Relaxed surfaces of Te3Mg4Mn5O18 (P-1)

Miller indices refer to the conventional cell with roughly a = 8.8 Å, b = 8.8 Å, c = 10.5 Å, alpha = 90.0°, beta = 90.0°, gamma = 120.0°. A slab's termination, or an adsorbate's site, needn't be the most stable one. Unless it was free, the lattice is the bulk crystal's, which may come from another functional.

A (012) slab (24 Mg, 30 Mn, 108 O and 18 Te atoms, net moment 30 μB), relaxed in r2SCAN+U:
180
Lattice="8.7402 0 0 -0.0439 18.488 0 0 0 26.3815" pbc="T T F"
O 7.653 0.024 7.274
O 3.351 2.71 7.332
O 7.581 6.222 7.262
O 3.372 8.827 7.315
O 7.54 12.366 7.337
O 3.235 15.073 7.38
Mn 6.672 1.704 7.491
Mn 6.595 14.081 7.466
Mg 6.65 7.873 7.649
Mn 3.46 0.565 7.696
O 1.504 6.902 7.735
Mn 3.422 12.916 7.71
O 1.506 0.813 7.762
O 1.461 13.099 7.802
O 5.908 15.92 7.833
O 6.049 3.544 7.91
Mg 3.399 6.77 7.87
O 6.061 9.725 7.897
Mn 1.412 9 8.124
Mg 1.449 2.785 8.237
Mg 1.401 15.098 8.297
Te -0.001 6.303 8.721
Te 0.039 0.159 8.774
Te 4.408 3.25 8.83
O 0.572 4.476 8.824
O 3.803 5.079 8.789
O 5.011 7.509 8.798
O 8.219 8.201 8.834
Te 4.433 9.419 8.803
O 3.806 11.239 8.785
Te 8.701 12.51 8.812
O 8.24 14.411 8.787
O 4.994 1.365 8.923
O 8.293 2.052 8.858
O 0.53 10.677 8.931
O 4.956 13.746 8.903
Te 4.331 15.617 8.85
O 0.64 16.844 8.894
O 3.722 17.441 8.891
Mg 7.439 3.687 9.709
Mg 7.434 9.874 9.734
Mn 7.405 16.044 9.742
O 2.775 2.876 9.844
O 2.822 9.028 9.847
O 2.752 15.22 9.931
O 7.328 5.724 9.965
O 7.248 18.149 9.955
O 7.305 11.958 10.065
Mn 5.277 5.974 10.226
Mn 5.24 12.153 10.25
Mg 5.189 18.324 10.247
O 5.38 3.687 10.436
O 0.978 6.585 10.415
O 5.402 9.828 10.426
O 5.331 16.133 10.436
O 1.009 0.368 10.47
Mn 2.146 4.835 10.525
O 0.928 12.818 10.496
Mg 2.137 17.152 10.545
Mn 2.127 11.009 10.553
Mn 2.228 1.749 11.522
O 3.519 6.124 11.518
Mn 2.24 7.912 11.536
O 3.443 12.347 11.511
O 3.475 18.381 11.523
O 7.707 3 11.623
O 7.764 9.139 11.597
Mg 2.218 14.104 11.559
O 7.756 15.17 11.616
Mn 7.983 0.531 11.808
Mn 7.981 6.689 11.794
Mg 7.976 12.87 11.831
O 5.901 0.775 12.075
O 5.913 7.022 12.112
O 1.602 3.773 12.214
O 5.901 13.097 12.162
O 1.631 16.072 12.188
Mg 5.728 2.936 12.303
Mg 5.733 9.114 12.323
O 1.674 9.904 12.265
Mn 5.692 15.266 12.337
O 3.865 2.098 12.967
O 3.86 8.269 13.073
O 0.648 13.804 13.085
O 3.728 14.4 13.053
Te 4.414 0.262 13.19
O 0.621 1.542 13.151
Te -0.005 3.375 13.199
Te 4.427 6.435 13.189
O 0.609 7.659 13.169
Te 0.022 9.506 13.19
O 8.175 11.352 13.213
Te 4.357 12.577 13.193
Te 0.049 15.637 13.184
O 8.164 17.471 13.23
O 5.056 4.612 13.328
O 8.136 5.208 13.298
O 4.924 10.742 13.31
O 4.92 16.914 13.414
Mn 3.089 3.746 14.042
O 7.111 9.106 14.115
Mg 3.05 9.897 14.059
Mg 3.057 16.076 14.079
O 7.153 2.939 14.193
O 2.883 5.915 14.22
O 7.185 15.241 14.173
O 2.87 11.99 14.269
O 2.884 18.237 14.307
Mg 0.808 6.143 14.551
Mn 0.802 12.323 14.588
Mn 0.802 18.481 14.574
O 1.026 3.841 14.768
Mg 6.566 4.908 14.823
O 1.021 9.872 14.784
Mn 6.542 11.095 14.848
O 1.079 16.013 14.759
O 5.31 0.631 14.858
O 5.341 6.665 14.871
O 5.265 12.886 14.864
Mn 6.558 17.265 14.858
Mg 6.647 1.86 15.837
Mn 6.658 8.005 15.826
O 7.82 0.156 15.912
O 3.454 2.879 15.944
O 7.856 6.194 15.886
Mn 6.636 14.173 15.858
O 3.405 15.323 15.944
O 3.383 9.185 15.956
O 7.806 12.424 15.966
Mg 3.595 0.688 16.134
Mn 3.545 6.86 16.131
Mn 3.506 13.037 16.155
O 1.479 7.054 16.317
O 1.537 0.863 16.428
O 1.455 13.287 16.416
O 6.033 3.792 16.45
O 5.963 9.986 16.538
O 6.01 16.135 16.536
Mn 1.381 2.968 16.642
Mg 1.35 9.138 16.648
Mg 1.345 15.325 16.672
O 8.253 8.335 17.449
O 5.061 1.57 17.491
O 8.144 2.167 17.488
Te 4.453 3.395 17.53
O 3.828 5.266 17.477
O 0.565 10.81 17.548
O 0.491 16.96 17.523
O 3.791 17.647 17.457
Te 0.049 0.364 17.608
O 0.544 4.601 17.595
Te 0.083 6.502 17.57
O 4.977 7.774 17.598
Te 4.351 9.594 17.58
O 3.772 11.503 17.585
O 4.982 13.932 17.593
O 8.212 14.535 17.558
Te 4.376 15.762 17.551
Te 0.045 12.708 17.661
Mg 7.383 3.914 18.085
Mg 7.336 16.226 18.144
Mn 7.369 10.012 18.256
O 2.874 3.094 18.547
O 2.722 9.287 18.485
Mg 5.384 12.242 18.514
O 2.736 15.467 18.47
O 7.323 5.913 18.58
O 7.279 12.109 18.647
O 7.278 18.199 18.619
Mn 5.362 6.097 18.672
Mg 2.133 11.139 18.734
Mn 5.324 18.447 18.684
Mn 2.189 4.932 18.914
Mn 2.113 17.308 18.889
O 5.548 3.94 19.001
O 1.244 6.647 19.045
O 5.433 16.302 19.048
O 1.175 0.5 19.108
O 5.41 10.185 19.069
O 1.203 12.79 19.12

A (1-12) slab (24 Mg, 30 Mn, 108 O and 18 Te atoms, net moment 30 μB), relaxed in r2SCAN+U:
180
Lattice="8.773 0 0 0.1084 18.4401 0 0 0 26.3449" pbc="T T F"
O 1.224 0.007 7.34
O 5.516 3.559 7.325
O 1.179 6.152 7.296
O 5.485 9.58 7.321
O 1.233 12.287 7.28
O 5.519 15.766 7.297
Mn 2.195 10.581 7.44
Mg 2.239 16.751 7.645
Mg 2.158 4.525 7.693
O 7.392 11.537 7.678
Mn 5.425 11.74 7.719
O 7.424 17.719 7.69
Mn 5.463 17.911 7.662
O 2.818 2.69 7.8
O 7.313 5.44 7.811
Mg 5.425 5.577 7.877
O 2.827 8.736 7.858
O 2.885 14.9 7.871
Mn 7.419 9.474 8.13
Mn 7.458 15.625 8.097
Mg 7.389 3.427 8.241
O 5.023 1.132 8.744
O 0.617 16.391 8.742
Te 4.417 2.952 8.761
O 0.513 4.124 8.801
Te 0.053 6.032 8.779
Te 4.434 9.036 8.831
O 0.612 10.245 8.809
Te 0.079 12.119 8.758
Te 4.481 15.223 8.827
O 3.864 17.114 8.811
Te 0.121 18.29 8.754
O 8.169 1.67 8.859
O 3.816 4.858 8.856
O 5.07 7.223 8.854
O 3.853 10.923 8.877
O 5.141 13.405 8.85
O 8.218 13.925 8.92
O 8.26 7.851 8.985
Mn 1.341 2.457 9.72
Mg 1.388 8.606 9.723
Mn 1.417 14.764 9.739
O 6.02 3.347 9.831
O 6.002 9.423 9.92
O 6.065 15.621 9.873
O 1.417 0.348 10.047
O 1.537 6.54 9.961
O 1.518 12.657 9.979
Mn 3.517 0.213 10.211
Mg 3.585 6.37 10.231
Mn 3.624 12.506 10.238
O 3.449 2.461 10.373
O 3.402 8.529 10.388
O 7.832 11.85 10.408
O 7.929 17.973 10.443
Mn 6.656 1.349 10.519
O 7.855 5.795 10.48
Mg 6.687 7.518 10.543
Mg 6.731 13.652 10.497
O 3.519 14.788 10.451
O 5.303 0.048 11.489
Mn 6.6 4.448 11.533
O 5.306 6.316 11.502
Mg 6.632 10.559 11.505
O 5.452 12.41 11.539
Mg 6.648 16.713 11.494
O 1.085 9.397 11.589
O 1.178 15.689 11.606
O 1.05 3.266 11.651
Mn 0.842 5.644 11.82
Mn 0.858 11.773 11.789
Mg 0.891 17.925 11.814
O 2.949 5.423 12.029
O 7.274 8.574 12.144
O 2.981 11.557 12.101
O 7.338 14.801 12.06
O 2.965 17.707 12.14
O 7.175 2.428 12.223
Mn 3.115 3.244 12.295
Mn 3.133 9.385 12.29
Mg 3.157 15.581 12.311
O 5.109 10.26 12.932
O 5.029 4.115 13.025
O 5.056 16.385 12.953
O 8.179 10.824 13.07
Te 0.107 15.198 13.129
O 8.263 17.026 13.12
O 0.637 0.982 13.226
Te 0.021 2.812 13.216
O 8.196 4.652 13.18
Te 4.408 5.937 13.171
Te 0.064 9.002 13.172
Te 4.493 12.07 13.175
O 0.71 13.358 13.167
Te 4.505 18.224 13.172
O 0.721 7.18 13.275
O 3.872 13.892 13.32
O 3.846 1.622 13.392
O 3.792 7.747 13.413
Mg 5.744 2.427 14.034
Mn 5.767 8.621 14.055
Mn 5.787 14.762 14.05
O 1.727 15.582 14.122
O 5.937 0.301 14.204
O 5.919 6.45 14.245
O 1.626 9.431 14.201
O 1.565 3.206 14.285
O 5.953 12.583 14.316
Mg 8.01 0.084 14.532
Mn 8.061 12.36 14.522
Mn 8.039 6.237 14.562
O 7.723 2.322 14.74
O 7.852 14.741 14.693
O 3.449 5.597 14.808
Mg 2.268 7.446 14.84
O 7.816 8.608 14.757
O 3.595 11.691 14.843
Mn 2.3 13.56 14.81
Mg 2.254 1.294 14.851
O 3.599 17.959 14.855
Mg 2.169 4.354 15.849
Mg 2.215 10.487 15.802
Mn 2.246 16.659 15.824
O 0.972 0.035 15.901
O 5.381 3.22 15.894
O 1.068 6.156 15.939
O 1.047 12.212 15.863
O 5.501 9.479 15.957
O 5.453 15.546 15.97
Mn 5.274 5.505 16.11
Mg 5.318 11.637 16.114
Mn 5.385 17.794 16.133
O 7.485 17.661 16.299
O 7.379 5.35 16.371
O 2.902 8.582 16.425
O 7.365 11.467 16.383
O 2.835 2.385 16.473
O 2.882 14.662 16.513
Mn 7.481 3.244 16.608
Mg 7.515 9.401 16.621
Mn 7.56 15.552 16.625
O 0.682 4.082 17.426
O 0.643 10.156 17.359
O 5.038 0.893 17.536
Te 4.419 2.783 17.519
O 3.758 4.6 17.497
O 5.055 7.084 17.469
O 8.289 7.762 17.537
Te 4.47 8.972 17.514
O 3.831 10.784 17.491
O 5.086 13.149 17.488
O 8.389 13.884 17.543
O 0.732 16.337 17.486
O 8.286 1.617 17.603
Te 0.049 5.888 17.59
Te 0.076 11.975 17.565
Te 4.485 15.056 17.583
O 3.879 16.877 17.6
Te 0.117 18.157 17.592
Mg 1.512 14.581 18.103
Mn 1.444 2.383 18.25
Mn 1.482 8.533 18.215
O 6.016 3.107 18.473
O 6.075 9.274 18.488
Mg 3.477 12.431 18.467
O 1.589 12.567 18.532
O 6.084 15.318 18.544
Mn 3.478 6.268 18.624
Mn 3.441 0.094 18.69
O 1.479 0.288 18.655
Mg 6.663 1.256 18.701
O 1.511 6.471 18.666
Mg 6.744 13.483 18.65
Mn 6.705 7.428 18.906
O 3.419 8.425 19.023
O 7.723 11.856 19.048
O 3.385 14.449 19.019
O 7.68 18.001 19.006
O 3.383 2.24 19.05
O 7.67 5.722 19.068

A (001) slab (8 Mg, 10 Mn, 36 O and 6 Te atoms, net moment 8 μB), relaxed in r2SCAN+U with the first 20 atoms held:
60
Lattice="8.7402 0 0 -4.3702 7.6071 0 0 0 24.1906" pbc="T T F"
Te 0.052 5.097 10.687
O 3.335 1.372 11.355
O 5.968 2.354 11.387
O 3.762 4.15 11.466
O 0.677 3.681 11.839
O -1.484 5.277 11.84
Mn 6.626 0.308 11.934
Mg 1.352 1.729 11.946
O 0.986 6.235 11.927
Mg 5.199 5.622 11.973
Te 4.362 2.593 12.43
Mn -1.285 3.369 12.911
Mg 2.187 4.78 12.924
Mn -0.79 7.097 12.926
O -0.507 1.407 12.965
O 3.503 6.39 13.04
O -2.854 7.412 12.968
O 4.985 1.071 13.442
O 5.387 3.885 13.449
O 2.77 2.803 13.49
Te 4.513 2.442 7.005
O 3.323 6.374 7.927
O -0.517 1.599 7.957
O -2.662 7.365 7.986
O 4.91 0.977 8.186
O 5.335 3.762 8.182
O 2.976 2.711 8.446
Mn 0.924 2.919 8.612
Mn -2.208 5.471 8.615
Mg 1.494 6.854 8.686
Te 0.03 0.009 8.88
Mn 6.568 2.269 9.347
Mg 3.054 0.841 9.376
Mn 3.594 4.519 9.374
O 1.512 4.917 9.445
O -0.911 3.959 9.461
O -0.453 6.57 9.556
O 7.118 0.264 9.949
O 1.027 1.235 10.037
O 4.973 6.104 10.013
Te 0.046 0.006 14.161
O 1.547 4.776 14.828
O -0.353 6.751 14.899
O -1.188 4.033 14.953
O 7.319 0.181 15.372
O 0.998 1.2 15.373
O -3.585 6.253 15.37
Mn 5.095 0.712 15.634
Mg 2.422 2.858 15.564
Mn 5.563 4.093 15.574
Te 0.073 5.154 16.039
Mg -0.825 2.228 16.082
O 5.944 2.301 16.127
O 3.86 4.097 16.144
Mg 2.948 5.807 16.068
Mn -2.115 7.367 16.115
O 3.419 1.165 16.367
O 0.482 3.508 16.882
O 1.25 6.327 16.931
O -1.505 5.756 16.972

A (110) slab (24 Mg, 30 Mn, 108 O and 18 Te atoms, net moment 30 μB), relaxed in r2SCAN+U with the first 66 atoms held:
180
Lattice="10.5394 0 0 0.0369 15.1574 0 0 0 27.4483" pbc="T T F"
O 1.195 0.124 11.516
O 2.893 5.344 11.546
O 8.328 5.263 11.457
O 4.761 10.253 11.467
O 6.394 0.171 11.556
O 9.862 10.245 11.627
Mg 8.337 0.243 12.129
Mg 4.841 5.314 12.148
Mn 1.352 10.346 12.144
Mg 5.806 2.17 12.216
Mg 2.31 7.24 12.235
Mn 9.332 12.295 12.22
O 0.822 12.396 12.738
O 7.754 2.139 12.818
O 4.253 7.313 12.809
O 9.452 7.36 12.849
O 2.319 2.22 12.908
O 5.923 12.388 12.897
Mg 8.39 9.215 13.041
Mn 4.851 14.295 13.049
Mn 1.325 4.191 13.058
O 2.81 13.929 13.316
O 4.703 3.659 13.376
O 9.847 3.712 13.378
O 6.417 8.778 13.376
Mn 8.344 5.519 13.548
O 1.3 8.689 13.451
O 8.269 13.838 13.48
Mg 1.32 0.454 13.568
Mn 4.896 10.577 13.571
O 4.798 1.11 13.736
O 6.302 5.982 13.7
O 9.889 0.928 13.764
O 1.291 6.135 13.821
O 2.884 11.119 13.762
O 8.264 11.168 13.775
Te 8.836 2.412 14.385
Te 3.566 2.455 14.356
Te 0.072 7.522 14.376
Te 5.342 7.522 14.376
Te 1.847 12.631 14.366
Te 7.118 12.589 14.395
O 9.392 8.909 14.93
O 2.419 3.876 14.976
O 7.799 3.924 14.989
O 5.885 13.933 15.016
O 0.794 14.116 14.987
O 4.381 9.062 15.051
Mn 5.788 4.467 15.18
Mn 2.339 9.525 15.204
Mg 9.363 14.589 15.183
O 2.414 1.206 15.272
O 9.384 6.355 15.3
O 7.873 1.114 15.435
O 4.267 6.266 15.375
O 0.837 11.331 15.374
O 5.98 11.384 15.375
Mn 5.833 0.748 15.703
Mg 2.293 5.829 15.71
Mn 9.358 10.852 15.693
O 8.364 12.823 15.843
O 4.76 2.655 15.854
O 1.231 7.683 15.902
O 6.431 7.73 15.942
O 2.929 12.904 15.933
O 9.862 2.648 16.014
O 9.586 2.645 7.467
O 6.169 7.724 7.453
O 2.677 12.798 7.501
Mn 0.924 2.758 8.044
Mn 9.202 4.483 7.995
Mg 7.945 7.805 8.152
Mg 5.806 9.478 8.157
Mg 4.457 12.893 8.205
Mg 2.299 14.532 8.211
O 5.881 4.717 8.537
O 0.646 4.776 8.458
Mn 4.816 6.642 8.476
O 7.713 9.753 8.472
Mn 1.35 11.679 8.496
O 4.19 14.9 8.466
O 9.371 14.852 8.541
O 2.302 9.709 8.552
Mg 8.367 1.61 8.684
O 2.764 6.446 8.932
O 4.802 11.086 8.908
O 1.289 0.981 8.986
O 6.378 1.285 8.969
O 8.314 6.099 9.009
O 9.866 11.391 8.987
Mn 4.925 2.998 9.22
Mn 8.413 13.082 9.204
O 6.31 13.551 9.223
O 2.866 3.535 9.26
Mg 1.388 8.046 9.341
O 9.905 8.497 9.299
O 4.678 8.57 9.519
O 8.149 3.51 9.554
O 1.163 13.611 9.594
Te 1.854 5.085 9.924
Te 8.898 10.044 9.942
Te 5.391 15.146 9.93
Te 7.035 4.98 10.042
Te 3.523 10.005 9.987
Te 10.559 15.066 10.032
O 9.396 1.359 10.566
O 5.891 6.38 10.614
O 0.771 6.539 10.632
O 2.469 11.481 10.564
O 7.818 11.525 10.598
O 4.348 1.493 10.653
Mn 2.313 1.958 10.818
Mg 9.36 7.003 10.824
Mn 5.825 12.034 10.819
O 4.313 13.821 10.924
O 0.876 3.721 10.963
O 7.914 8.685 10.97
O 2.362 8.832 10.988
O 9.321 13.966 11.005
O 5.886 3.833 11.058
Mn 9.372 3.308 11.316
Mn 5.842 8.332 11.34
Mg 2.289 13.39 11.348
Mg 8.357 7.774 16.51
Mg 2.263 14.763 16.536
Mn 1.243 2.776 16.596
Mn 9.258 4.691 16.62
Mg 5.802 9.71 16.587
Mg 4.864 12.834 16.573
O 0.813 4.596 17.174
O 2.186 9.962 17.23
O 9.338 14.861 17.216
O 5.679 4.584 17.318
O 7.724 9.602 17.264
Mg 8.259 1.51 17.479
Mn 4.714 6.657 17.475
Mn 1.359 11.686 17.455
O 1.116 0.998 17.551
O 2.679 6.328 17.645
O 6.257 1.045 17.685
O 4.664 11.165 17.678
O 9.853 11.209 17.666
O 4.028 14.493 17.73
O 2.761 3.085 17.775
O 8.092 6.103 17.755
O 1.23 13.594 17.902
O 8.151 3.499 18.043
Mg 1.278 7.92 18.028
O 4.743 8.672 18.042
Mn 4.865 2.927 18.058
O 9.837 8.335 18.064
Mn 8.426 12.956 18.06
O 6.332 13.358 18.181
Te 3.502 10.02 18.745
Te 10.537 15.006 18.712
Te 6.972 4.884 18.807
Te 8.802 9.866 18.811
Te 1.827 5.005 18.889
Te 5.41 14.995 19.011
Mn 2.222 1.85 19.147
O 2.365 11.592 19.086
O 9.403 1.325 19.208
O 4.092 1.548 19.209
O 0.495 6.281 19.263
O 5.853 6.355 19.294
O 7.534 11.315 19.325
Mg 9.151 6.824 19.374
Mn 5.738 11.954 19.43
Mg 2.706 13.555 19.356
O 2.43 8.751 19.525
O 0.903 3.26 19.618
O 5.86 3.515 19.553
O 9.631 13.695 19.622
Mn 9.451 3.283 19.769
Mn 5.947 8.386 19.78
O 1.532 0.147 19.892
O 7.955 8.433 19.884
O 4.531 13.265 20.036
O 4.837 10.307 20.128
O 8.3 5.048 20.168

A (10-2) slab (24 Mg, 30 Mn, 108 O and 18 Te atoms, net moment 30 μB), relaxed in r2SCAN+U:
180
Lattice="8.773 0 0 0.0647 18.5024 0 0 0 26.3761" pbc="T T F"
O 5.375 2.566 7.321
O 1.173 6.016 7.267
O 1.2 12.202 7.296
O 5.448 8.628 7.359
O 5.553 14.82 7.371
O 1.234 18.349 7.385
Mn 2.185 7.681 7.475
Mn 2.199 13.877 7.482
Mn 5.335 0.414 7.728
Mg 2.098 1.519 7.727
O 7.296 0.623 7.786
O 7.292 6.681 7.785
O 2.889 15.707 7.82
O 2.679 3.38 7.944
Mg 5.388 6.623 7.935
O 2.816 9.533 7.858
Mg 5.427 12.773 7.886
O 7.317 12.937 7.865
Mn 7.349 2.698 8.146
Mn 7.397 8.818 8.122
Mg 7.407 14.956 8.264
Te 4.327 3.128 8.834
O 4.896 4.955 8.81
Te 0.052 6.158 8.771
O 0.534 8.048 8.766
Te 4.414 9.264 8.846
O 5.011 11.083 8.775
Te 0.079 12.355 8.799
O 0.523 14.26 8.765
Te 4.472 15.419 8.822
O 5.088 17.247 8.821
Te 8.829 18.496 8.827
O 3.748 1.212 8.871
O 0.522 1.876 8.9
O 8.28 4.327 8.948
O 8.252 10.532 8.906
O 3.891 13.53 8.937
O 8.164 16.694 8.93
O 3.823 7.382 8.977
Mg 1.347 3.552 9.747
Mn 1.374 9.721 9.712
Mn 1.38 15.857 9.75
O 5.95 2.737 9.859
O 6.003 8.845 9.901
O 6.074 15.088 9.891
O 1.519 5.623 9.964
O 1.545 11.883 10.001
O 1.479 17.966 10.083
Mg 3.577 11.987 10.242
Mg 3.549 5.814 10.257
Mn 3.575 18.143 10.256
O 3.447 9.827 10.43
O 3.472 15.895 10.413
O 7.804 0.216 10.527
O 3.387 3.58 10.462
O 7.851 6.466 10.459
O 7.941 12.594 10.531
Mg 6.704 16.99 10.545
Mn 6.687 4.664 10.567
Mn 6.704 10.817 10.56
Mn 6.558 1.57 11.508
O 5.33 5.957 11.505
Mg 6.567 7.741 11.549
O 5.288 12.079 11.469
Mn 6.622 13.903 11.534
O 5.348 18.221 11.526
O 1.07 2.737 11.601
O 1.013 8.898 11.609
O 1.07 14.945 11.628
Mg 0.794 0.339 11.844
Mn 0.826 6.522 11.812
Mg 0.842 12.695 11.835
O 2.934 6.751 12.077
O 2.905 12.828 12.125
O 2.841 0.621 12.175
O 7.229 3.53 12.22
O 7.126 9.672 12.232
O 7.258 15.904 12.173
Mg 3.061 2.761 12.315
Mn 3.097 8.932 12.313
Mn 3.123 15.057 12.319
O 4.926 1.924 12.956
O 5.048 8.043 13.035
O 5.022 14.2 13.005
O 8.149 7.48 13.12
Te 4.39 0.091 13.195
O 8.302 1.288 13.197
Te 0.079 3.136 13.189
Te 4.42 6.228 13.188
Te 8.762 9.323 13.185
O 0.538 11.171 13.182
Te 4.447 12.367 13.182
O 8.234 13.65 13.206
Te 0.064 15.48 13.19
O 0.667 17.309 13.172
O 3.793 4.414 13.341
O 0.691 4.979 13.252
O 3.912 10.534 13.422
O 3.878 16.76 13.37
O 1.715 2.787 14.142
Mn 5.743 3.525 14.067
Mg 5.778 9.697 14.062
Mn 5.778 15.904 14.051
O 1.61 8.927 14.157
O 5.996 11.837 14.202
O 1.643 15.056 14.206
O 5.905 5.706 14.298
O 5.998 18.133 14.251
Mg 8.044 12.118 14.534
Mg 8.06 18.265 14.543
Mn 8.014 5.934 14.561
O 7.83 3.567 14.766
Mg 2.273 4.716 14.827
O 7.769 9.721 14.774
O 7.829 16.013 14.751
Mn 2.28 17.056 14.843
O 3.55 0.378 14.909
O 3.51 6.501 14.871
Mn 2.28 10.887 14.869
O 3.554 12.739 14.851
Mn 2.133 1.641 15.816
Mn 2.153 7.793 15.809
Mg 2.199 13.971 15.831
O 0.962 18.365 15.846
O 5.389 2.629 15.946
O 0.988 5.99 15.915
O 5.453 8.878 15.914
O 1.035 12.241 15.85
O 5.435 15.068 15.965
Mg 5.261 0.47 16.135
Mg 5.291 6.644 16.119
Mn 5.328 12.814 16.121
O 7.424 12.993 16.296
O 7.293 0.576 16.375
O 7.321 6.834 16.409
O 2.835 3.612 16.476
O 2.889 9.72 16.518
O 2.83 15.872 16.485
Mg 7.493 8.905 16.628
Mn 7.524 15.101 16.633
Mn 7.463 2.738 16.656
O 5.015 5.074 17.398
O 0.559 8.13 17.426
O 0.739 14.266 17.448
O 5.012 17.432 17.442
O 0.585 1.926 17.469
Te 4.423 3.193 17.532
Te 4.512 9.329 17.543
O 8.317 10.581 17.477
O 5.091 11.244 17.506
Te 8.759 0.104 17.578
O 3.826 1.374 17.603
O 8.304 4.409 17.608
Te 8.786 6.298 17.603
O 3.943 7.502 17.566
Te 0.074 12.464 17.551
O 3.817 13.713 17.555
Te 4.432 15.542 17.554
O 8.38 16.701 17.613
Mg 1.496 16.005 18.112
Mn 1.49 9.758 18.231
Mn 1.44 3.638 18.254
Mg 3.45 5.834 18.44
O 6.16 9.077 18.433
O 6.023 2.925 18.518
O 1.586 18.025 18.513
Mg 3.475 18.187 18.492
O 1.547 5.776 18.589
Mg 6.742 10.937 18.65
O 1.543 11.834 18.592
Mn 3.505 12.044 18.648
O 6.015 15.254 18.558
Mn 6.653 4.776 18.899
Mn 6.703 17.084 18.895
O 3.39 3.829 19.018
O 7.67 12.609 18.993
O 3.351 16.14 19.006
O 7.638 0.257 19.081
O 7.665 6.442 19.108
O 3.464 9.89 19.056

A (1-20) slab (24 Mg, 30 Mn, 108 O and 18 Te atoms, net moment 30 μB), relaxed in r2SCAN+U with the first 66 atoms held:
180
Lattice="10.5394 0 0 -0.072 15.1572 0 0 0 27.398" pbc="T T F"
Mg 8.282 7.878 11.445
Mn 1.253 2.797 11.462
Mn 9.25 4.763 11.55
Mn 5.725 9.807 11.546
Mn 4.706 12.91 11.465
Mg 2.149 14.839 11.567
O 7.765 9.857 11.997
O 0.729 4.803 12.125
O 4.123 14.913 12.113
O 5.872 4.776 12.17
O 2.306 9.954 12.158
O 9.24 14.934 12.227
Mn 8.272 1.713 12.371
Mn 4.787 6.742 12.364
Mg 1.213 11.806 12.35
O 6.23 1.351 12.697
O 2.776 6.307 12.74
O 9.782 11.401 12.664
O 1.219 1.17 12.77
O 8.156 6.272 12.776
O 4.69 11.335 12.837
Mg 4.769 3.029 12.887
Mn 1.244 8.095 12.872
Mg 8.23 13.16 12.881
O 9.754 8.594 13.041
O 4.652 8.729 13.127
O 6.287 13.694 13.103
O 1.087 13.752 13.082
O 2.821 3.537 13.213
O 8.256 3.655 13.187
Te 8.728 10.125 13.645
Te 0 0 13.699
Te 5.27 0 13.699
Te 7.009 5.028 13.702
Te 3.458 10.129 13.696
Te 1.739 5.032 13.753
O 2.212 11.502 14.211
O 7.647 11.62 14.185
O 9.38 1.405 14.316
O 4.181 1.464 14.295
O 5.815 6.428 14.271
O 0.713 6.563 14.357
Mg 2.238 1.998 14.517
Mn 9.223 7.062 14.526
Mg 5.698 12.128 14.511
O 5.777 3.822 14.561
O 2.311 8.885 14.622
O 9.248 13.988 14.628
O 0.686 3.756 14.734
O 7.691 8.851 14.658
O 4.237 13.806 14.701
Mg 9.255 3.351 15.048
Mn 5.68 8.415 15.034
Mn 2.195 13.444 15.027
O 1.228 0.224 15.171
O 8.161 5.203 15.241
O 4.595 10.382 15.228
O 6.345 0.244 15.285
O 9.739 10.354 15.273
O 2.702 5.3 15.401
Mg 8.318 0.318 15.831
Mn 1.217 10.394 15.848
Mn 5.761 2.247 15.933
Mn 4.742 5.351 15.852
Mn 9.214 12.36 15.936
Mg 2.185 7.279 15.953
O 7.819 2.086 7.554
Mn 6.053 2.71 7.739
O 4.205 7.242 7.68
O 0.756 12.25 7.69
Mn 9.468 12.623 7.684
Mg 2.385 7.444 7.761
O 2.202 2.412 7.861
O 9.226 7.372 7.863
O 5.706 12.379 7.871
Mn 4.64 14.209 8.212
O 9.697 3.994 8.287
O 6.125 9.049 8.28
Mn 8.089 9.127 8.261
O 2.685 14.002 8.338
O 4.587 3.835 8.414
Mg 1.071 4.088 8.351
O 1.142 8.78 8.39
O 8.075 13.829 8.36
Mn 1.386 0.482 8.509
O 4.742 1.18 8.604
Mg 8.332 5.57 8.637
O 1.165 6.125 8.581
Mg 4.798 10.6 8.668
O 8.247 11.194 8.688
O 10.04 1.143 8.778
O 6.482 6.184 8.799
O 2.956 11.191 8.919
Te 8.782 2.508 9.129
Te 5.256 7.566 9.199
Te 3.481 2.543 9.287
Te 10.497 7.578 9.279
Te 1.735 12.582 9.277
Te 6.968 12.589 9.305
O 7.474 3.887 9.572
O 4.076 8.98 9.832
O 0.598 14.06 9.864
O 2.262 3.911 9.958
O 9.341 8.96 9.99
O 5.81 14.01 9.956
Mg 5.665 4.647 10.083
Mg 2.165 9.662 10.088
Mn 9.167 14.717 10.081
O 5.812 11.383 10.246
O 7.802 1.223 10.25
O 2.408 1.265 10.255
O 4.306 6.235 10.304
O 9.333 6.373 10.26
O 0.702 11.295 10.329
Mn 5.779 0.863 10.637
Mn 2.284 5.869 10.69
Mg 9.269 10.922 10.676
O 4.665 2.766 10.794
O 9.73 2.886 10.819
O 1.196 7.736 10.753
O 6.305 7.888 10.841
O 8.168 12.734 10.809
O 2.656 12.932 10.969
O 7.812 2.226 16.428
O 2.301 2.425 16.589
O 4.16 7.264 16.562
O 9.27 7.422 16.644
O 0.738 12.273 16.577
O 5.803 12.389 16.605
Mg 1.201 4.236 16.721
Mn 8.174 9.285 16.705
Mn 4.699 14.299 16.763
O 9.767 3.861 17.069
O 1.135 8.785 17.138
O 6.156 8.923 17.096
O 2.671 13.931 17.145
O 8.057 13.891 17.143
O 4.658 3.774 17.153
Mn 1.3 0.444 17.317
Mg 8.303 5.496 17.31
Mg 4.798 10.51 17.317
O 4.659 1.148 17.444
O 1.125 6.198 17.407
O 8.204 11.243 17.44
O 9.867 1.096 17.528
O 6.392 6.177 17.568
O 2.991 11.269 17.826
Te 3.501 2.569 18.094
Te 8.734 2.575 18.119
Te -0.03 7.581 18.118
Te 6.986 12.611 18.112
Te 5.211 7.59 18.203
Te 1.686 12.651 18.267
O 7.514 3.964 18.48
O 3.983 8.97 18.602
O 0.428 14.017 18.616
O 2.224 3.966 18.71
Mg 5.672 4.556 18.732
O 9.303 9.031 18.817
Mg 2.134 9.589 18.763
O 5.728 13.978 18.794
Mn 9.078 14.677 18.888
O 2.391 1.331 19.039
O 9.326 6.377 19.007
Mg 9.396 11.067 19.047
O 5.877 11.322 18.986
O 7.785 1.152 19.058
Mn 2.381 6.035 19.132
O 4.346 6.107 19.124
O 0.769 11.165 19.11
Mn 5.833 0.95 19.187
O 4.764 2.779 19.528
O 1.241 7.787 19.535
O 8.266 12.745 19.536
Mg 8.084 7.712 19.639
Mn 1.004 2.542 19.718
O 9.712 2.902 19.708
O 6.265 7.916 19.719
Mn 4.416 12.456 19.659
O 2.647 13.072 19.843
